Relaxed surfaces of IrGeS (P21/c)

Miller indices refer to the conventional cell with roughly a = 6.0 Å, b = 6.0 Å, c = 6.1 Å, beta = 113.0°. A slab's termination, or an adsorbate's site, needn't be the most stable one. Unless it was free, the lattice is the bulk crystal's, which may come from another functional.

A (001) slab (8 Ge, 8 Ir and 8 S atoms), relaxed in r2SCAN:
24
Lattice="5.9577 0 0 0 5.9523 0 0 0 24.1663" pbc="T T F"
S 5.598 2.241 7.411
Ge 2.816 0.815 7.587
Ir 1.822 2.954 7.757
S 1.178 5.146 8.062
Ir 4.963 0.078 8.222
Ge 4.086 3.729 8.462
Ge 1.81 2.223 10.052
S 4.609 0.726 10.331
Ir 0.858 5.933 10.425
Ir 4.009 2.949 10.947
S 0.243 3.736 11.029
Ge 3.032 5.175 11.383
Ge 0.78 0.777 12.783
S 3.568 2.217 13.137
Ir 5.76 3.003 13.219
Ir 2.954 0.019 13.741
S 5.16 5.226 13.835
Ge 2.001 3.729 14.115
Ge 5.683 2.223 15.705
Ir 4.807 5.875 15.944
S 2.633 0.806 16.104
Ir 1.989 2.999 16.409
Ge 0.996 5.138 16.579
S 4.171 3.712 16.755

A (102) slab (20 Ge, 20 Ir and 20 S atoms), relaxed in r2SCAN:
60
Lattice="5.9523 0 0 0 15.1405 0 0 0 24.9203" pbc="T T F"
Ir 2.937 6.587 7.409
Ir 0.039 14.157 7.409
S 0.806 5.759 7.548
Ge 5.162 7.454 7.514
S 2.171 13.329 7.548
Ge 3.766 15.024 7.514
S 5.195 2.457 8.631
S 3.734 10.027 8.631
Ge 0.8 0.659 8.95
Ir 3.072 1.583 9
Ge 2.177 8.229 8.95
Ir 5.856 9.154 9
Ir 5.948 4.452 9.322
Ir 2.98 12.023 9.322
Ge 3.705 5.487 9.378
Ge 5.223 13.057 9.378
S 2.213 3.643 9.603
S 0.763 11.213 9.603
S 3.712 0.37 10.774
S 5.216 7.94 10.774
Ge 0.771 6.076 11.123
Ir 2.987 7.166 11.092
Ge 2.205 13.647 11.123
Ir 5.942 14.736 11.092
Ge 5.15 3.475 11.593
Ge 3.778 11.045 11.593
Ir 2.931 2.419 11.667
Ir 0.045 9.989 11.667
S 0.724 1.647 11.971
S 2.252 9.218 11.971
S 3.701 5.923 12.95
S 5.228 13.493 12.95
Ge 2.174 4.095 13.327
Ir 5.907 5.152 13.253
Ge 0.802 11.665 13.327
Ir 3.021 12.722 13.253
Ir 0.01 0.404 13.828
Ge 3.747 1.494 13.798
Ir 2.966 7.974 13.828
Ge 5.181 9.064 13.798
S 0.736 7.2 14.147
S 2.24 14.77 14.147
S 5.19 3.927 15.317
S 3.739 11.498 15.317
Ge 0.729 2.083 15.543
Ge 2.247 9.654 15.543
Ir 2.972 3.118 15.598
Ir 0.004 10.688 15.598
Ir 0.096 5.987 15.92
Ir 2.88 13.557 15.92
Ge 3.776 6.911 15.97
Ge 5.153 14.481 15.97
S 2.218 5.113 16.289
S 0.758 12.683 16.289
Ge 2.186 0.116 17.407
S 3.782 1.812 17.372
Ge 0.79 7.687 17.407
S 5.147 9.382 17.372
Ir 5.914 0.983 17.512
Ir 3.015 8.554 17.512
